Relaxed structures: Pna21 BiInO3(110) on F-43m ZnTe(100)

1 cell of BiInO3(110) on 4 of ZnTe(100), with [1-10] along [01-1]; the film is strained by +5.0% and +3.4% in the plane and −3.0% along its normal. The learned potential PET-MAD placed the film on the substrate, for up to three pairs of terminations. DFT then relaxed up to 6 Å on each side of the interface, with the rest of the substrate held and the rest of the film rigid, and the same atoms of each slab alone.

The interface (20 Bi, 20 In, 60 O, 24 Te and 24 Zn atoms), relaxed in r2SCAN+rVV10:
148
Lattice="0 8.606 0 -8.606 0 0 0 0 50.4" pbc="T T F"
Zn -0.003 0.005 6.516
Zn -4.306 4.308 6.516
Te -4.299 1.874 6.56
Te -8.604 2.439 6.564
Te -8.602 6.177 6.56
Te -4.301 6.742 6.564
Zn -6.45 2.152 8.153
Zn -2.15 2.154 8.155
Zn -6.452 6.457 8.155
Zn -2.147 6.455 8.153
Te -6.468 0.002 9.691
Te -2.138 0 9.691
Te -6.441 4.303 9.691
Te -2.165 4.304 9.691
Zn -4.303 0 11.215
Zn 0 0 11.215
Zn -4.303 4.303 11.215
Zn 0 4.303 11.215
Te -4.303 2.151 12.737
Te 0 2.151 12.737
Te -4.303 6.455 12.737
Te 0 6.455 12.737
Zn -6.455 2.151 14.258
Zn -2.151 2.151 14.258
Zn -6.455 6.455 14.258
Zn -2.151 6.455 14.258
Te -6.455 0 15.78
Te -2.151 0 15.78
Te -6.455 4.303 15.78
Te -2.151 4.303 15.78
Zn -4.303 0 17.301
Zn 0 0 17.301
Zn -4.303 4.303 17.301
Zn 0 4.303 17.301
Te -8.566 2.136 18.777
Te -4.253 2.175 18.782
Te -0.035 6.47 18.829
Te -4.295 6.443 18.891
Zn -6.393 2.216 20.261
Zn -2.09 2.198 20.284
Zn -6.509 6.519 20.37
Zn -2.114 6.442 20.476
Te -6.419 0.138 21.839
Te -6.76 4.28 21.815
Te -2.334 0.121 21.852
Te -2.066 4.202 21.921
Zn -4.51 7.656 23.269
Zn -0.132 3.967 23.811
Bi -4.605 4.565 23.829
O -3.218 6.318 23.828
O -5.881 6.343 23.946
Bi -0.16 8.546 23.956
O -8.524 2.038 24.606
O -0.27 5.37 25.26
O -1.831 8.436 25.432
O -6.152 3.884 25.626
In -2.375 6.333 25.69
In -2.607 1.723 25.844
In -6.64 1.828 25.76
In -6.787 6.193 25.771
O -7.36 8.323 25.934
O -4.638 1.208 26.078
O -2.709 3.794 26.152
O -4.483 6.09 26.458
Bi -4.628 4.211 27.387
Bi -0.473 4.29 27.406
O -1.772 1.325 27.714
O -7.413 1.877 27.735
O -7.182 5.532 27.734
O -1.625 6.125 27.659
Bi -8.571 0.045 27.928
Bi -4.381 8.492 28.052
O -4.444 1.788 29.073
O -6.297 8.209 29.055
O -4.395 5.493 29.309
O -1.614 3.905 29.437
In -2.232 1.847 29.671
In -6.553 1.855 29.706
In -6.568 6.158 29.667
In -2.285 6.151 29.703
O -2.904 8.208 29.934
O -0.12 1.192 30.065
O -6.774 3.912 30.335
O -0.06 6.144 30.319
Bi -0.19 4.248 31.373
Bi -4.572 4.293 31.412
O -6.01 1.148 31.641
O -2.88 1.881 31.691
O -2.545 5.45 31.701
O -5.675 6.183 31.651
Bi -3.989 8.599 31.931
Bi -8.369 8.548 31.97
O -8.496 1.842 33.017
O -1.782 8.216 33.006
O -8.436 5.493 33.277
O -5.655 3.905 33.405
In -6.273 1.847 33.639
In -2.003 6.158 33.635
In -1.988 1.855 33.674
In -6.326 6.151 33.67
O -6.945 8.208 33.902
O -4.161 1.192 34.033
O -2.209 3.912 34.303
O -4.101 6.144 34.287
Bi -4.231 4.248 35.341
Bi -0.007 4.293 35.379
O -1.445 1.148 35.609
O -1.11 6.183 35.619
O -6.921 1.881 35.658
O -6.586 5.45 35.669
Bi -3.804 8.548 35.938
Bi -8.03 8.599 35.898
O -3.931 1.842 36.985
O -5.823 8.216 36.974
O -3.871 5.493 37.245
O -1.09 3.905 37.373
In -1.708 1.847 37.607
In -6.029 1.855 37.642
In -6.044 6.158 37.603
In -1.761 6.151 37.638
O -2.38 8.208 37.869
O -8.202 1.192 38.001
O -8.152 6.152 38.191
O -6.223 3.933 38.275
Bi -8.299 4.316 39.348
Bi -4.096 4.345 39.33
O -5.147 6.239 39.537
O -5.477 1.203 39.601
O -2.222 1.863 39.632
O -2.028 5.396 39.57
Bi -3.361 0.075 39.86
Bi -7.939 8.546 39.923
O -8.024 1.859 40.859
O -1.363 8.127 40.908
O -8.012 5.755 41.106
O -5.371 4.07 41.441
In -5.862 1.943 41.526
In -1.563 6.069 41.514
In -5.904 6.197 41.512
In -1.393 1.943 41.773
O -3.6 2.001 41.994
O -6.537 8.169 41.98
O -3.702 6.006 42.127
O -1.752 4.05 42.244
Bi -3.752 3.942 43.002
O -0.654 0.991 43.442
O -6.302 1.99 43.519
Bi -7.4 0.326 43.894

The strained slab of Pna21 BiInO3(110) alone (20 Bi, 20 In and 60 O atoms), relaxed in r2SCAN+rVV10:
100
Lattice="0 8.606 0 -8.606 0 0 0 0 33.6" pbc="T T F"
Bi -5.185 4.66 6.572
O -6.268 6.335 6.949
O -3.322 5.306 7.039
Bi -0.243 8.277 7.455
O -2.237 8.376 8.222
O -0.295 1.734 8.323
O -6.073 3.886 8.46
O -0.381 6.329 8.456
In -2.587 6.271 8.702
In -6.748 6.268 8.935
In -2.433 1.788 8.956
In -6.7 1.915 8.952
O -7.232 8.401 9.023
O -4.589 1.482 9.358
O -2.624 3.845 9.57
O -4.572 6.185 9.591
Bi -4.668 4.281 10.537
Bi -0.638 4.382 10.605
O -1.745 6.189 10.826
O -1.912 1.138 10.888
O -7.447 1.957 10.922
O -7.08 5.504 10.86
Bi -4.319 0.033 11.117
Bi -8.514 0.072 11.131
O -6.347 8.261 12.178
O -4.431 1.868 12.272
O -4.387 5.517 12.454
O -1.606 3.928 12.583
In -2.223 1.871 12.817
In -6.56 6.182 12.813
In -2.277 6.174 12.848
In -6.545 1.878 12.852
O -2.895 8.231 13.079
O -0.112 1.215 13.211
O -6.766 3.936 13.48
O -0.052 6.167 13.464
Bi -0.182 4.272 14.518
Bi -4.564 4.316 14.557
O -6.002 1.172 14.786
O -2.872 1.905 14.836
O -2.536 5.474 14.846
O -5.667 6.207 14.796
Bi -3.98 0.017 15.076
Bi -8.36 8.571 15.115
O -8.488 1.865 16.162
O -1.774 8.24 16.151
O -8.428 5.517 16.422
O -5.646 3.928 16.55
In -6.264 1.871 16.784
In -1.98 1.878 16.819
In -6.317 6.174 16.816
In -1.995 6.182 16.78
O -6.936 8.231 17.047
O -4.153 1.215 17.178
O -2.201 3.936 17.448
O -4.093 6.167 17.432
Bi -8.605 4.316 18.525
Bi -4.222 4.272 18.486
O -1.436 1.172 18.754
O -6.912 1.905 18.804
O -6.577 5.474 18.814
O -1.101 6.207 18.764
Bi -8.021 0.017 19.044
Bi -3.795 8.571 19.083
O -3.923 1.865 20.13
O -5.815 8.24 20.119
O -3.863 5.517 20.39
O -1.081 3.928 20.518
In -6.035 6.182 20.748
In -6.021 1.878 20.787
In -1.699 1.871 20.752
In -1.752 6.174 20.784
O -2.371 8.231 21.015
O -8.194 1.215 21.146
O -8.144 6.176 21.337
O -6.214 3.956 21.42
Bi -8.29 4.34 22.494
Bi -4.088 4.368 22.476
O -5.468 1.227 22.746
O -2.02 5.419 22.715
O -5.138 6.262 22.683
O -2.213 1.887 22.778
Bi -3.353 0.099 23.005
Bi -7.931 8.569 23.068
O -8.015 1.883 24.004
O -1.355 8.151 24.053
O -8.004 5.779 24.251
O -5.362 4.094 24.586
In -5.854 1.966 24.671
In -1.555 6.093 24.66
In -5.895 6.22 24.657
In -1.384 1.966 24.919
O -3.592 2.024 25.139
O -6.528 8.193 25.125
O -3.694 6.029 25.273
O -1.744 4.073 25.39
Bi -3.743 3.966 26.147
O -0.646 1.014 26.587
O -6.293 2.013 26.665
Bi -7.391 0.349 27.039

The interface (20 Bi, 20 In, 60 O, 24 Te and 24 Zn atoms), relaxed in r2SCAN+rVV10:
148
Lattice="0 8.606 0 -8.606 0 0 0 0 51.84" pbc="T T F"
Te -4.298 2.135 6.522
Te -8.601 6.438 6.522
Zn -5.872 2.158 8.449
Zn -1.569 6.461 8.449
Zn -2.727 2.161 8.454
Zn -7.03 6.464 8.454
Te -6.455 0.009 9.845
Te -2.15 0.004 9.843
Te -6.453 4.307 9.843
Te -2.152 4.312 9.845
Zn 0 0.021 11.384
Zn -8.605 4.281 11.381
Zn -4.303 4.324 11.384
Zn -4.302 8.584 11.381
Te -4.303 2.151 12.895
Te 0 2.151 12.895
Te -4.303 6.455 12.895
Te 0 6.455 12.895
Zn -6.455 2.151 14.417
Zn -2.151 2.151 14.417
Zn -6.455 6.455 14.417
Zn -2.151 6.455 14.417
Te -6.455 0 15.938
Te -2.151 0 15.938
Te -6.455 4.303 15.938
Te -2.151 4.303 15.938
Zn -4.303 0 17.459
Zn 0 0 17.459
Zn -4.303 4.303 17.459
Zn 0 4.303 17.459
Te -4.303 2.151 18.98
Te 0 2.151 18.98
Te -4.303 6.455 18.98
Te 0 6.455 18.98
Zn -6.442 2.068 20.388
Zn -6.457 6.443 20.439
Zn -2.163 2.079 20.621
Zn -2.146 6.442 20.591
Te -6.248 0.015 21.91
Te -6.475 4.251 21.89
Te -2.488 4.278 22.143
Te -2.3 8.531 22.184
Zn -0.171 3.82 22.977
Zn -8.556 8.521 23.197
Zn -5.859 4.996 24.236
Zn -6.119 0.587 24.475
Te -8.291 2.101 24.906
Te -7.378 6.833 25.121
O -4.771 1.312 25.533
O -4.592 4.548 25.497
Bi -3.196 2.864 25.78
Bi -2.472 7.095 26.001
O -2.226 5.016 26.787
O -2.578 0.782 26.93
O -0.869 7.298 27.349
O -4.105 7.093 27.427
In -4.739 0.714 27.528
In -0.564 0.879 27.5
In -4.939 5.033 27.503
In -0.334 5.063 27.606
O -6.927 4.495 27.701
O -4.142 2.983 27.79
O -6.871 0.866 28.058
O -0.469 2.899 28.286
Bi -7.139 2.856 29.201
Bi -7.34 7.517 29.4
O -4.212 0.268 29.539
O -0.484 0.135 29.563
O -4.811 5.68 29.553
O -0.05 5.688 29.614
Bi -3.116 7 29.63
Bi -2.849 2.753 29.904
O -4.774 2.83 30.901
O -2.567 4.645 30.94
O -8.443 2.812 31.155
O -6.854 0.031 31.283
In -4.797 0.649 31.517
In -0.494 0.702 31.549
In -0.502 4.985 31.513
In -4.804 4.97 31.552
O -2.551 1.321 31.78
O -4.141 7.143 31.911
O -6.862 5.191 32.181
O -0.487 7.083 32.165
Bi -7.197 7.213 33.219
Bi -7.242 2.99 33.258
O -8.399 0.962 33.547
O -4.83 1.297 33.536
O -0.526 4.092 33.497
O -4.098 4.427 33.487
Bi -2.942 2.406 33.776
Bi -2.891 6.786 33.816
O -2.559 0.2 34.852
O -4.791 6.913 34.863
O -8.443 6.853 35.123
O -6.854 4.072 35.251
In -4.804 0.405 35.52
In -0.502 0.42 35.481
In -4.797 4.69 35.485
In -0.494 4.743 35.516
O -2.551 5.362 35.748
O -4.141 2.578 35.879
O -6.862 0.626 36.149
O -0.487 2.518 36.133
Bi -7.197 2.648 37.187
Bi -7.242 7.03 37.225
O -8.399 5.003 37.515
O -4.83 5.338 37.504
O -0.526 8.133 37.465
O -4.098 8.468 37.455
Bi -2.942 6.447 37.744
Bi -2.891 2.221 37.784
O -4.791 2.348 38.831
O -2.559 4.24 38.819
O -8.443 2.288 39.09
O -6.854 8.113 39.219
In -0.502 4.461 39.449
In -4.797 0.125 39.453
In -0.494 0.178 39.484
In -4.804 4.446 39.488
O -2.551 0.797 39.715
O -4.141 6.619 39.847
O -6.87 4.669 40.109
O -0.459 6.561 40.093
Bi -7.178 6.638 41.123
Bi -7.346 2.458 41.261
O -4.829 0.91 41.38
O -4.073 4.185 41.418
O -8.515 0.538 41.498
O -0.506 3.683 41.493
Bi -2.858 1.816 41.714
Bi -3.031 6.293 41.844
O -2.564 8.476 42.766
O -4.859 6.665 42.919
O -8.385 6.283 43.075
In -4.872 0.117 43.369
O -6.595 3.543 43.431
In -4.574 3.978 43.436
In -0.544 0.017 43.49
In -0.826 4.271 43.526
O -2.759 4.923 43.716
O -4.014 1.999 43.771
O -6.827 0.448 44.017
O -0.439 2.149 43.962
Bi -7.497 6.423 45.047
Bi -7.299 2.37 45.067
O -8.404 4.522 45.321
O -0.437 7.712 45.335

The strained slab of Pna21 BiInO3(110) alone (20 Bi, 20 In and 60 O atoms), relaxed in r2SCAN+rVV10:
100
Lattice="0 8.606 0 -8.606 0 0 0 0 33.6" pbc="T T F"
O -4.747 1.69 6.964
O -4.115 4.878 6.978
Bi -3.011 7.062 7.247
Bi -3.204 2.984 7.265
O -2.533 0.359 8.296
O -4.764 7.265 8.334
O -8.344 7.407 8.532
O -7.069 4.496 8.593
In -4.862 0.794 8.819
In -5.125 5.133 8.783
In -0.575 0.689 8.933
In -0.289 5.426 8.865
O -2.31 5.881 8.873
O -4.087 3.113 9.231
O -0.557 2.752 9.368
O -6.882 0.929 9.533
Bi -7.358 3.127 10.457
Bi -7.181 7.602 10.586
O -4.223 0.258 10.805
O -4.817 5.728 10.811
O -8.403 5.213 10.882
O -0.545 8.507 10.919
Bi -3.063 6.964 11.055
Bi -2.883 2.775 11.197
O -4.773 2.845 12.209
O -2.589 4.733 12.208
O -8.46 2.792 12.454
O -6.871 0.011 12.582
In -4.814 0.629 12.816
In -0.511 0.682 12.847
In -0.519 4.965 12.812
In -4.822 4.95 12.851
O -2.568 1.3 13.078
O -4.158 7.123 13.21
O -6.879 5.171 13.48
O -0.504 7.063 13.464
Bi -7.215 7.193 14.518
Bi -7.26 2.969 14.556
O -8.417 0.942 14.846
O -4.848 1.277 14.835
O -0.544 4.072 14.796
O -4.115 4.407 14.786
Bi -2.96 2.385 15.075
Bi -2.909 6.766 15.114
O -2.577 0.179 16.151
O -4.809 6.893 16.161
O -8.46 6.833 16.421
O -6.871 4.052 16.55
In -4.822 0.385 16.819
In -0.519 0.4 16.78
In -4.814 4.669 16.784
In -0.511 4.723 16.815
O -2.568 5.341 17.046
O -4.158 2.558 17.178
O -6.879 0.606 17.447
O -0.504 2.498 17.431
Bi -7.215 2.628 18.485
Bi -7.26 7.01 18.524
O -8.417 4.982 18.813
O -4.848 5.318 18.803
O -0.544 8.113 18.764
O -4.115 8.448 18.753
Bi -2.96 6.426 19.043
Bi -2.909 2.201 19.082
O -4.809 2.328 20.129
O -2.577 4.22 20.118
O -8.46 2.268 20.389
O -6.871 8.092 20.517
In -0.519 4.441 20.747
In -4.814 0.104 20.751
In -0.511 0.158 20.783
In -4.822 4.426 20.786
O -2.568 0.776 21.014
O -4.158 6.599 21.145
O -6.888 4.649 21.408
O -0.477 6.541 21.392
Bi -7.196 6.618 22.421
Bi -7.364 2.437 22.559
O -4.847 0.89 22.678
O -4.091 4.165 22.717
O -8.532 0.518 22.797
O -0.523 3.663 22.792
Bi -2.876 1.796 23.013
Bi -3.048 6.273 23.143
O -2.581 8.456 24.065
O -4.876 6.645 24.218
O -8.402 6.262 24.373
In -4.889 0.097 24.667
O -6.612 3.522 24.729
In -4.592 3.957 24.735
In -0.843 4.251 24.825
In -0.562 8.603 24.788
O -2.777 4.902 25.015
O -4.032 1.979 25.07
O -6.844 0.427 25.316
O -0.457 2.129 25.261
Bi -7.515 6.402 26.345
Bi -7.316 2.35 26.365
O -8.421 4.502 26.62
O -0.454 7.691 26.634

The interface (20 Bi, 20 In, 60 O, 24 Te and 24 Zn atoms), relaxed in r2SCAN+rVV10:
148
Lattice="0 8.606 0 -8.606 0 0 0 0 51.2" pbc="T T F"
Zn -0.003 0.005 6.785
Te -4.299 1.874 6.829
Te -8.604 2.439 6.832
Zn -4.306 4.308 6.785
Te -8.602 6.177 6.829
Te -4.301 6.742 6.832
Zn -6.45 2.152 8.421
Zn -2.15 2.154 8.423
Zn -6.452 6.457 8.423
Zn -2.147 6.455 8.421
Te -6.468 0.002 9.959
Te -2.138 0 9.959
Te -6.441 4.303 9.959
Te -2.165 4.304 9.959
Zn -4.303 0 11.484
Zn 0 0 11.484
Zn -4.303 4.303 11.484
Zn 0 4.303 11.484
Te -4.303 2.151 13.005
Te 0 2.151 13.005
Te -4.303 6.455 13.005
Te 0 6.455 13.005
Zn -6.455 2.151 14.527
Zn -2.151 2.151 14.527
Zn -6.455 6.455 14.527
Zn -2.151 6.455 14.527
Te -6.455 0 16.048
Te -2.151 0 16.048
Te -6.455 4.303 16.048
Te -2.151 4.303 16.048
Zn -4.303 0 17.569
Zn 0 0 17.569
Zn -4.303 4.303 17.569
Zn 0 4.303 17.569
Te -4.258 2.116 19.109
Te -0.023 2.117 19.141
Te -4.308 6.497 19.055
Te -0.031 6.476 19.075
Zn -6.464 6.657 20.549
Zn -6.422 1.869 20.589
Zn -2.188 6.653 20.603
Zn -2.162 2.01 20.761
Te -6.226 4.287 21.798
Te -2.256 4.404 22.029
Te -6.7 8.549 22.356
Te -2.112 8.529 22.448
Zn -8.488 5.085 22.742
Zn -4.435 7.649 23.205
O -7.843 5.606 24.508
O -4.609 6.282 24.587
Bi -5.923 4.603 24.816
Bi -1.697 3.896 25.225
O -3.737 3.885 26.029
O -1.801 1.8 26.107
O -1.754 5.811 26.364
In -8.218 6.353 26.435
O -7.737 8.373 26.44
In -8.3 1.769 26.636
In -3.881 6.292 26.568
In -3.908 1.901 26.7
O -8.566 3.834 26.739
O -6.087 5.714 26.914
O -5.995 1.842 27.079
O -3.88 8.362 27.138
Bi -6.336 0.052 28.245
Bi -2.059 0.017 28.425
O -3.024 1.951 28.639
O -3.408 5.719 28.562
O -0.168 6.338 28.561
O -8.322 1.138 28.658
Bi -1.412 4.603 28.651
Bi -5.883 4.396 28.867
O -7.824 4.034 29.908
O -5.951 6.237 29.953
O -5.895 1.299 30.189
O -3.114 8.316 30.317
In -8.068 1.964 30.547
In -3.785 1.956 30.582
In -8.053 6.266 30.586
In -3.732 6.259 30.551
O -4.404 4.013 30.813
O -1.62 5.603 30.945
O -1.56 1.949 31.199
O -8.274 8.324 31.215
Bi -6.072 0.098 32.291
Bi -1.69 0.054 32.253
O -7.175 1.989 32.531
O -7.51 5.56 32.52
O -4.045 1.255 32.581
O -4.38 6.293 32.57
Bi -5.488 4.404 32.81
Bi -1.263 4.353 32.849
O -3.282 4.021 33.885
O -1.39 6.253 33.896
O -1.33 1.299 34.156
O -7.155 8.316 34.285
In -3.503 1.964 34.515
In -7.772 6.259 34.519
In -7.826 1.956 34.55
In -3.488 6.266 34.554
O -8.444 4.013 34.781
O -5.661 5.603 34.913
O -5.601 1.949 35.166
O -3.709 8.324 35.182
Bi -5.731 0.054 36.22
Bi -1.507 0.098 36.259
O -8.085 1.255 36.548
O -2.61 1.989 36.498
O -2.945 5.56 36.488
O -8.421 6.293 36.538
Bi -5.304 4.353 36.817
Bi -0.923 4.404 36.778
O -7.323 4.021 37.853
O -5.431 6.253 37.864
O -5.371 1.299 38.124
O -2.59 8.316 38.252
In -7.544 1.964 38.482
In -3.261 1.956 38.518
In -7.529 6.266 38.521
In -3.207 6.259 38.486
O -3.879 4.013 38.749
O -1.096 5.603 38.88
O -1.038 1.921 39.127
O -7.752 8.332 39.143
Bi -1.115 0.034 40.156
Bi -5.54 0.203 40.294
O -3.993 6.291 40.413
O -3.621 1.371 40.532
O -6.766 1.968 40.527
O -7.268 5.535 40.452
Bi -4.899 4.32 40.748
Bi -0.77 4.493 40.878
O -2.953 4.026 41.8
O -1.142 6.321 41.953
O -0.759 1.241 42.108
In -3.2 6.334 42.403
In -3.1 2.006 42.523
In -7.06 6.036 42.469
O -6.625 8.057 42.464
In -7.354 2.288 42.56
O -8.005 4.221 42.75
O -5.082 5.476 42.805
O -5.232 1.901 42.996
O -3.53 8.289 43.051
Bi -5.453 0.155 44.1
Bi -0.899 0.353 44.08
O -7.605 1.26 44.355
O -2.188 1.899 44.369
